Relaxed structures from a DFT study of F on O's site in amorphous In-Ga-Zn oxide (In:Ga:Zn = 10:1:1)

They can include metastable forms and reference structures, such as a clean host or a free molecule. Learned potentials proposed many of the starting structures, and made any amorphous part.

A periodic cell (FGa6In60O104Zn6, charge +1), relaxed in r2SCAN:
177
Lattice="13.3438 0 0 0 13.3438 0 0 0 13.3438" pbc="T T T"
O 6.018 0.926 0.242
O 3.308 1.628 0.208
In 8.332 6.965 0.175
In 11.91 1.47 0.324
O 4.213 5.94 0.263
O 0.384 2.571 0.356
O 9.276 8.97 0.448
Ga 11.136 9.293 0.442
O 6.488 9.184 0.462
In 3.396 3.849 0.599
O 6.954 5.41 0.553
O 4.129 11.837 0.743
O 8.095 12.069 0.662
O 1.229 10.686 0.784
O 11.479 11.102 0.859
O 12.867 5.121 1.101
In 6.673 2.96 1.167
Ga 1.795 8.954 1.242
O 10.712 2.895 1.284
O 3.584 8.943 1.623
In 11.144 6.046 1.706
O 11.699 8.116 1.712
In 5.189 10.299 1.674
In 9.947 12.447 1.695
In 4.76 0.213 1.834
Zn 0.301 3.575 1.963
In 5.369 5.832 2.004
O 12.002 0.149 2.143
O 5.028 3.762 2.139
In 13.257 11.726 2.074
O 9.076 6.842 2.231
O 2.176 4.193 2.331
In 9.28 8.835 2.784
O 6.306 1.336 2.901
O 1.353 8.158 2.882
O 5.908 11.933 2.922
O 9.177 0.502 3.038
O 7.922 3.563 3.033
O 9.422 10.87 2.995
O 3.246 0.958 3.057
In 9.755 2.521 3.051
O 3.848 6.436 3.321
O 10.533 4.766 3.353
In 1.731 6.018 3.425
O 6.654 6.212 3.589
O 5.489 9.093 3.607
O 12.605 10.392 3.554
O 0.25 2.721 3.696
In 12.74 8.29 3.732
In 3.335 8.738 3.757
O 0.758 12.696 3.836
In 2.543 2.798 3.946
In 8.588 5.446 3.857
O 13.032 6.136 3.857
O 3.303 10.854 3.921
In 7.455 13.107 3.896
In 12.504 0.813 4.184
O 10.734 8.385 4.324
In 6.326 2.832 4.374
Zn 10.687 10.793 4.415
In 12.24 4.233 4.471
Ga 6.503 7.82 4.452
In 2.798 12.881 4.498
O 8.091 8.682 4.632
O 11.038 2.358 4.719
In 5.337 10.939 4.75
O 4.427 3.515 4.878
O 2.026 4.73 5.231
O 11.579 12.366 5.164
In 4.065 5.685 5.334
O 2.718 7.409 5.264
In 0.124 11.248 5.401
O 7.214 1.166 5.587
O 7.155 11.715 5.569
O 2.567 1.567 5.688
O 0.265 9.103 5.747
O 8.944 6.282 5.774
Ga 9.543 8.191 5.752
O 4.518 12.62 5.788
O 7.446 3.928 5.885
O 5.717 7.105 5.965
O 9.907 10.229 6.178
O 12.979 1.05 6.272
O 4.44 9.761 6.295
O 1.841 12.122 6.367
O 12.344 4.414 6.532
Zn 0.852 5.072 6.789
In 3.833 2.862 6.877
In 1.838 8.118 6.902
In 11.471 2.217 6.991
In 8.359 2.27 7.02
In 6.912 5.629 6.987
In 6.009 0.021 7.055
In 10.791 12.199 7.143
In 1.371 0.721 7.224
O 9.909 0.733 7.201
O 4.648 4.854 7.208
In 8.095 10.678 7.188
In 10.43 5.591 7.347
O 10.532 7.722 7.253
In 12.224 8.827 7.376
O 12.546 11.039 7.434
In 3.551 11.307 7.369
O 5.528 1.985 7.647
O 0.199 7.068 7.592
O 10.008 3.53 7.708
In 5.355 8.551 7.71
O 7.462 8.863 7.939
F 1.807 9.972 8.153
O 3.375 7.753 8.28
O 2.547 2.046 8.411
O 7.021 12.064 8.404
O 1.885 5.069 8.481
O 8.477 5.69 8.489
O 4.385 12.794 8.534
O 6.003 6.756 8.687
O 9.679 11.166 8.711
O 12.227 1.9 9.022
O 7.819 2.553 9.012
In 4.014 5.868 9.017
O 4.52 10.092 9.088
O 1.186 12.949 9.08
O 11.514 5.571 9.152
In 0.184 11.073 9.351
In 0.218 6.118 9.511
O 12.42 9.173 9.475
In 5.759 2.785 9.581
Ga 8.348 4.203 9.629
In 7.789 7.466 9.592
In 3.084 0.381 9.896
In 11.486 3.584 9.923
Zn 8.562 12.159 9.914
In 2.091 3.474 10.005
O 4.074 4.044 10.013
In 2.952 9.055 10.034
In 5.606 11.742 10.139
In 10.498 9.719 10.173
O 12.016 12.228 10.254
In 13.152 0.691 10.416
O 0.176 4.146 10.425
O 9.616 7.881 10.449
O 6.737 4.444 10.466
O 1.652 7.406 10.503
O 4.84 1.301 10.669
O 9.705 4.425 10.816
O 1.348 10.258 10.947
O 1.681 1.6 10.989
Zn 10.694 6.347 10.974
O 4.438 6.812 11.025
O 7.293 12.956 11.029
O 6.67 10.115 11.102
O 3.724 12.176 11.163
O 12.574 6.505 11.501
O 9.566 11.076 11.479
In 0.123 8.487 11.578
O 7.154 7.162 11.707
O 11.615 2.98 12.001
In 5.764 5.348 12.037
In 5.56 8.563 11.981
O 3.606 9.207 12.063
O 11.769 9.556 12.084
In 11.439 11.953 12.225
In 2.725 6.696 12.318
Ga 4.787 1.642 12.424
O 2.087 4.648 12.378
O 13.166 0.083 12.515
In 13.285 4.498 12.512
In 2.783 11.101 12.635
In 7.994 0.423 12.792
O 5.196 3.425 12.753
In 7.974 10.43 12.766
Zn 1.539 1.269 12.922
In 9.806 3.72 12.866
O 10.258 0.192 13.089
O 8.183 2.493 13.153
O 10.077 5.809 13.152
O 1.255 7.848 13.258

A periodic cell (FGa6In60O104Zn6, charge +1), relaxed in HSE06:
177
Lattice="13.3438 0 0 0 13.3438 0 0 0 13.3438" pbc="T T T"
O 3.284 1.682 0.194
In 8.341 6.976 0.161
O 5.997 0.946 0.258
In 11.894 1.473 0.323
O 4.22 5.958 0.279
O 0.35 2.575 0.358
O 9.271 8.97 0.429
Ga 11.131 9.304 0.431
O 6.952 5.458 0.547
O 6.479 9.214 0.458
In 3.408 3.875 0.608
O 8.099 12.08 0.649
O 1.258 10.709 0.798
O 11.488 11.112 0.835
O 4.152 11.838 0.76
O 12.852 5.123 1.097
In 6.667 2.947 1.182
Ga 1.805 8.966 1.25
O 10.673 2.867 1.277
O 3.59 8.968 1.643
In 11.139 6.052 1.68
O 11.678 8.123 1.709
In 5.201 10.303 1.693
In 9.944 12.447 1.691
In 4.783 0.201 1.858
Zn 0.327 3.588 1.957
In 5.375 5.837 2.01
O 12.009 0.141 2.146
O 5.046 3.778 2.131
In 13.255 11.724 2.081
O 9.092 6.851 2.214
O 2.196 4.191 2.35
In 9.316 8.822 2.778
O 6.311 1.343 2.929
O 1.368 8.149 2.881
O 5.918 11.937 2.94
O 9.161 0.481 3.045
In 9.752 2.496 3.049
O 9.478 10.843 2.962
O 3.268 0.942 3.065
O 7.936 3.557 3.062
O 10.549 4.779 3.326
O 3.857 6.431 3.339
In 1.749 6.013 3.439
O 6.68 6.225 3.564
O 5.498 9.096 3.627
O 12.645 10.38 3.552
O 0.255 2.733 3.694
In 12.759 8.281 3.728
In 8.608 5.456 3.823
In 3.347 8.739 3.759
O 0.764 12.693 3.839
In 2.555 2.789 3.943
O 13.063 6.136 3.871
In 7.448 13.12 3.93
O 3.321 10.847 3.95
In 12.522 0.814 4.185
O 10.762 8.413 4.327
In 6.337 2.835 4.398
Zn 10.701 10.779 4.42
In 12.231 4.231 4.451
Ga 6.516 7.814 4.452
In 2.805 12.867 4.495
O 8.118 8.649 4.615
O 11.048 2.346 4.688
In 5.346 10.94 4.764
O 4.435 3.51 4.878
O 2.044 4.744 5.236
O 11.605 12.354 5.172
In 4.062 5.686 5.344
O 2.75 7.436 5.282
In 0.129 11.235 5.403
O 7.203 1.16 5.622
O 7.161 11.705 5.567
O 2.574 1.565 5.676
O 8.978 6.252 5.745
Ga 9.563 8.16 5.73
O 0.263 9.095 5.758
O 4.519 12.614 5.804
O 7.408 3.906 5.929
O 5.738 7.086 5.962
O 9.886 10.247 6.184
O 12.996 1.092 6.264
O 4.485 9.777 6.323
O 1.847 12.113 6.359
O 12.326 4.425 6.5
Zn 0.832 5.064 6.772
In 3.835 2.857 6.863
In 1.834 8.102 6.909
In 11.464 2.201 6.991
In 8.363 2.261 7.034
In 6.896 5.611 6.993
In 5.989 0.021 7.077
In 10.777 12.168 7.129
In 1.377 0.703 7.2
O 9.921 0.714 7.19
O 4.623 4.851 7.209
O 10.553 7.7 7.222
In 8.082 10.674 7.199
In 10.43 5.569 7.336
In 12.228 8.817 7.382
O 12.54 11.029 7.432
In 3.554 11.298 7.367
O 0.203 7.082 7.618
O 5.485 1.964 7.677
O 10 3.515 7.655
In 5.345 8.541 7.724
O 7.435 8.878 7.965
F 1.815 9.965 8.13
O 3.37 7.739 8.289
O 2.536 2.027 8.377
O 7.003 12.063 8.403
O 1.853 5.06 8.469
O 8.465 5.681 8.479
O 4.368 12.769 8.551
O 5.998 6.748 8.682
O 9.666 11.161 8.715
O 12.198 1.907 9.04
O 7.789 2.571 9.002
In 4.014 5.865 9.025
O 11.521 5.537 9.137
O 4.507 10.074 9.102
O 1.179 12.942 9.063
In 0.179 11.062 9.345
In 0.222 6.111 9.517
O 12.4 9.183 9.466
In 5.733 2.79 9.588
Ga 8.321 4.208 9.636
In 7.787 7.462 9.576
In 3.079 0.371 9.896
In 2.065 3.448 9.928
Zn 8.547 12.156 9.918
In 11.497 3.586 9.953
O 4.032 4.037 9.985
In 2.945 9.046 10.042
In 5.59 11.727 10.143
In 10.497 9.724 10.181
O 12.026 12.209 10.259
In 13.145 0.672 10.387
O 0.191 4.147 10.446
O 9.616 7.883 10.405
O 6.709 4.445 10.469
O 1.657 7.396 10.514
O 4.808 1.327 10.685
O 9.692 4.41 10.805
O 1.666 1.596 10.947
Zn 10.695 6.351 10.932
O 1.346 10.239 10.921
O 4.44 6.805 11.044
O 7.284 12.966 11.036
O 6.658 10.14 11.124
O 3.719 12.183 11.177
O 12.572 6.512 11.478
O 9.569 11.07 11.484
In 0.129 8.485 11.575
O 7.158 7.188 11.694
O 11.603 3.02 12.019
In 5.567 8.575 11.985
In 5.774 5.367 12.054
O 3.624 9.222 12.054
O 11.773 9.536 12.079
In 11.426 11.974 12.22
In 2.727 6.692 12.33
Ga 4.77 1.673 12.437
O 13.125 0.119 12.48
In 13.286 4.506 12.521
O 2.068 4.684 12.454
In 2.82 11.097 12.654
In 7.973 0.429 12.794
O 5.203 3.448 12.762
In 7.972 10.44 12.771
Zn 1.522 1.329 12.885
In 9.791 3.718 12.867
O 10.247 0.194 13.096
O 8.169 2.493 13.168
O 10.059 5.796 13.151
O 1.279 7.881 13.248

A periodic cell (FGa6In60O104Zn6, charge -1), relaxed in r2SCAN:
177
Lattice="13.3438 0 0 0 13.3438 0 0 0 13.3438" pbc="T T T"
O 5.964 0.919 0.162
In 8.235 7.129 0.241
In 11.845 1.594 0.317
O 0.37 2.607 0.285
O 4.234 5.919 0.264
O 6.568 9.062 0.413
In 3.36 3.838 0.528
O 6.97 5.454 0.538
Ga 11.196 9.314 0.51
O 9.334 9.057 0.555
O 4.231 11.72 0.724
O 1.257 10.739 0.822
O 8.081 12.138 0.753
O 11.518 11.131 0.921
In 6.618 2.931 1.131
O 12.831 5.193 1.108
O 10.626 2.958 1.321
Ga 1.765 8.983 1.258
O 3.562 8.956 1.661
In 5.277 10.164 1.655
In 4.853 0.105 1.78
In 11.128 6.098 1.806
O 11.695 8.168 1.821
In 9.976 12.502 1.752
Zn 0.256 3.628 1.897
In 5.356 5.808 2.002
O 5.002 3.739 2.119
In 13.256 11.761 2.139
O 11.992 0.195 2.167
O 2.164 4.181 2.268
O 9.027 6.914 2.284
O 6.324 1.28 2.844
O 3.284 0.971 2.864
O 1.331 8.158 2.886
In 9.383 8.884 2.885
O 7.851 3.586 2.981
O 5.881 11.847 2.973
O 9.146 0.496 3.101
In 9.669 2.531 3.061
O 9.521 10.937 3.102
O 3.805 6.396 3.3
O 10.479 4.805 3.401
In 1.685 5.977 3.377
O 0.215 2.761 3.586
O 6.609 6.23 3.596
O 5.444 9.091 3.665
O 12.624 10.431 3.662
O 13.001 6.098 3.799
In 12.749 8.277 3.829
In 3.295 8.693 3.751
O 0.777 12.78 3.839
In 2.477 2.783 3.868
In 8.543 5.459 3.879
In 7.436 13.06 3.919
O 3.18 10.805 4.108
In 12.492 0.914 4.23
In 6.283 2.803 4.309
In 2.818 12.94 4.316
O 10.742 8.257 4.398
In 12.175 4.158 4.54
Ga 6.519 7.834 4.481
Zn 10.774 10.989 4.545
O 10.947 2.348 4.653
O 8.079 8.745 4.651
O 4.371 3.438 4.826
In 5.261 10.907 4.834
O 2.023 4.707 5.185
In 4.061 5.652 5.32
O 2.771 7.389 5.285
O 11.794 12.475 5.356
O 7.155 1.161 5.549
O 2.497 1.428 5.546
In 0.32 11.193 5.45
O 7.078 11.723 5.639
O 0.312 8.989 5.736
O 4.41 12.694 5.732
O 7.403 3.946 5.782
O 8.839 6.336 5.798
Ga 9.522 8.227 5.809
O 5.693 7.131 5.974
O 13.103 1.909 6.106
O 9.951 10.219 6.176
O 12.3 4.792 6.471
O 4.453 9.931 6.56
Zn 0.834 5.076 6.729
In 3.793 2.761 6.783
In 8.386 2.28 6.898
In 6.958 5.643 6.942
In 1.885 8.056 6.928
O 9.8 0.617 7.141
In 1.135 0.718 7.094
In 6.033 13.253 7.054
O 4.643 4.773 7.166
In 8.213 10.725 7.218
In 3.206 11.523 7.167
In 11.423 1.965 7.289
In 10.468 5.578 7.318
O 10.5 7.715 7.31
O 10.025 3.511 7.439
In 12.25 8.728 7.422
O 12.657 10.812 7.441
In 11.058 12.25 7.378
O 5.425 1.841 7.622
O 0.244 7.08 7.678
In 5.404 8.547 7.777
O 7.543 8.868 7.891
O 12.692 0.163 8.114
O 2.482 1.919 8.246
F 1.937 9.812 8.209
O 3.436 7.662 8.277
O 1.84 4.999 8.415
O 7.165 12.067 8.45
O 8.527 5.665 8.472
O 4.536 12.505 8.5
O 1.774 12.44 8.563
O 6.084 6.705 8.652
O 9.796 11.185 8.768
O 7.769 2.648 8.87
In 4.08 5.782 9.008
O 11.47 5.616 9.204
In 0.34 11.01 9.314
O 11.385 1.886 9.474
In 5.722 2.741 9.489
In 0.226 6.053 9.52
In 7.911 7.471 9.516
Ga 8.262 4.237 9.645
O 12.513 9.107 9.555
O 4.932 9.596 9.633
In 3.142 0.221 9.758
In 2.012 3.328 9.797
O 3.978 3.909 9.911
Zn 8.643 12.202 9.952
In 11.368 3.757 10.125
In 3.008 8.924 10.06
In 5.717 11.698 10.142
In 12.842 0.642 10.213
In 10.63 9.809 10.242
O 12.137 11.963 10.341
O 0.165 4.046 10.403
O 6.62 4.416 10.42
O 1.662 7.342 10.522
O 9.66 7.992 10.472
O 4.795 1.256 10.582
O 1.496 1.352 10.664
O 9.527 4.569 10.912
O 4.44 6.727 10.977
O 1.463 10.211 10.964
O 7.368 13.105 10.986
Zn 10.658 6.459 11.095
O 3.809 12.107 11.149
O 6.892 10.288 11.218
O 12.579 6.474 11.508
In 0.141 8.467 11.55
O 7.181 7.19 11.626
O 9.65 11.153 11.56
In 5.644 8.668 11.682
In 5.794 5.387 12.042
O 11.535 3.28 12.176
O 3.651 9.062 12.161
O 11.819 9.526 12.164
Ga 4.742 1.655 12.331
In 11.486 11.996 12.313
O 12.992 0.232 12.395
O 2.06 4.742 12.414
In 2.78 6.759 12.358
In 13.296 4.592 12.52
In 2.862 11.011 12.616
Zn 1.406 1.325 12.651
O 5.196 3.424 12.72
In 8.022 0.456 12.794
In 8.08 10.478 12.883
In 9.688 3.909 12.983
O 10.236 0.235 13.148
O 8.161 2.53 13.162
O 10.03 5.99 13.209
O 3.17 1.694 13.29
O 1.241 7.878 13.271

A periodic cell (FGa6In60O104Zn6, charge -1), relaxed in HSE06:
177
Lattice="13.3438 0 0 0 13.3438 0 0 0 13.3438" pbc="T T T"
O 5.94 0.929 0.19
In 8.245 7.143 0.213
In 11.827 1.596 0.317
O 0.336 2.606 0.293
O 4.239 5.938 0.273
O 6.558 9.113 0.408
In 3.371 3.864 0.539
O 6.963 5.514 0.525
O 9.328 9.061 0.522
Ga 11.189 9.327 0.492
O 4.235 11.723 0.737
O 8.093 12.145 0.736
O 1.276 10.749 0.832
O 11.528 11.141 0.89
O 12.813 5.186 1.112
In 6.599 2.902 1.164
O 10.581 2.932 1.305
Ga 1.776 8.992 1.264
O 3.568 8.97 1.679
In 5.273 10.176 1.67
In 4.854 0.096 1.809
In 11.124 6.119 1.758
O 11.69 8.177 1.8
In 9.973 12.503 1.751
Zn 0.287 3.632 1.896
In 5.358 5.817 2.002
O 5.009 3.763 2.107
In 13.25 11.754 2.145
O 11.977 0.181 2.166
O 9.043 6.934 2.245
O 2.183 4.178 2.287
O 3.294 0.951 2.886
O 6.313 1.304 2.876
O 1.349 8.157 2.887
In 9.405 8.88 2.868
In 9.653 2.509 3.048
O 7.86 3.591 3.03
O 5.889 11.862 2.986
O 9.115 0.481 3.096
O 9.579 10.913 3.069
O 3.819 6.393 3.321
O 10.494 4.841 3.354
In 1.711 5.976 3.385
O 0.225 2.775 3.596
O 6.636 6.25 3.56
O 5.447 9.107 3.681
O 12.66 10.422 3.667
In 8.569 5.495 3.823
O 13.043 6.108 3.809
In 12.769 8.273 3.826
In 3.299 8.709 3.758
O 0.768 12.789 3.816
In 2.487 2.779 3.875
In 7.415 13.084 3.949
O 3.206 10.814 4.105
In 12.501 0.912 4.222
In 2.797 12.934 4.333
In 6.298 2.81 4.358
O 10.763 8.271 4.374
In 12.162 4.176 4.491
Ga 6.52 7.833 4.467
O 10.967 2.357 4.593
O 8.1 8.706 4.613
Zn 10.784 10.956 4.557
O 4.377 3.427 4.832
In 5.256 10.919 4.847
O 2.036 4.726 5.182
In 4.052 5.654 5.336
O 2.814 7.425 5.306
O 11.794 12.453 5.363
O 2.49 1.437 5.544
In 0.32 11.19 5.469
O 7.154 1.157 5.584
O 7.071 11.726 5.644
O 0.308 8.977 5.746
O 4.399 12.694 5.749
O 8.848 6.31 5.767
Ga 9.542 8.214 5.778
O 7.357 3.913 5.864
O 5.715 7.115 5.963
O 13.086 1.848 6.106
O 9.908 10.182 6.167
O 12.28 4.775 6.427
O 4.473 9.954 6.584
Zn 0.81 5.053 6.707
In 3.791 2.751 6.782
In 8.38 2.273 6.937
In 6.992 5.662 6.924
In 1.878 8.035 6.933
In 1.133 0.682 7.087
In 6.013 13.246 7.07
O 9.82 0.627 7.156
O 4.582 4.766 7.167
In 8.209 10.722 7.227
In 3.197 11.522 7.171
In 11.428 1.973 7.286
In 10.478 5.555 7.317
O 10.53 7.679 7.26
O 10.022 3.5 7.417
In 12.256 8.713 7.431
O 12.64 10.792 7.449
In 11.075 12.26 7.386
O 5.396 1.824 7.649
O 0.247 7.08 7.696
In 5.388 8.54 7.779
O 7.514 8.884 7.912
O 12.706 0.133 8.126
O 2.469 1.893 8.226
F 1.942 9.792 8.199
O 3.432 7.641 8.285
O 1.78 4.966 8.401
O 7.16 12.065 8.449
O 8.53 5.67 8.474
O 4.531 12.491 8.514
O 6.089 6.696 8.627
O 1.781 12.421 8.591
O 9.805 11.191 8.759
O 7.748 2.652 8.891
In 4.107 5.776 9.014
O 11.487 5.585 9.195
In 0.34 10.994 9.311
O 11.47 1.921 9.445
In 5.7 2.743 9.499
In 0.236 6.039 9.527
In 7.902 7.479 9.503
Ga 8.24 4.246 9.649
O 12.506 9.108 9.554
O 4.926 9.571 9.646
In 1.99 3.306 9.742
In 3.145 0.207 9.769
O 3.945 3.904 9.884
Zn 8.635 12.198 9.952
In 3.008 8.905 10.068
In 5.709 11.687 10.141
In 12.86 0.623 10.201
In 11.389 3.757 10.155
In 10.638 9.813 10.243
O 0.19 4.049 10.444
O 6.595 4.426 10.42
O 9.665 7.995 10.424
O 12.16 11.951 10.357
O 1.664 7.332 10.532
O 4.771 1.277 10.604
O 1.5 1.344 10.65
O 9.524 4.538 10.899
O 4.437 6.71 10.986
O 1.473 10.191 10.951
O 7.368 13.105 11
Zn 10.662 6.465 11.062
O 6.881 10.307 11.222
O 3.817 12.104 11.162
O 12.579 6.474 11.497
In 0.147 8.464 11.547
O 7.179 7.224 11.607
O 9.655 11.149 11.551
In 5.648 8.688 11.688
In 5.795 5.397 12.055
O 11.524 3.297 12.189
O 3.664 9.065 12.161
O 11.817 9.498 12.151
In 11.468 12.023 12.305
O 12.956 0.263 12.371
Ga 4.727 1.677 12.351
In 2.782 6.759 12.366
In 13.293 4.605 12.535
O 2.042 4.779 12.493
Zn 1.391 1.371 12.634
In 2.883 11.001 12.622
O 5.201 3.44 12.731
In 8.005 0.464 12.799
In 8.075 10.493 12.875
In 9.67 3.898 12.974
O 10.223 0.24 13.15
O 8.136 2.531 13.191
O 10.012 5.975 13.189
O 3.152 1.743 13.289
O 1.261 7.904 13.262
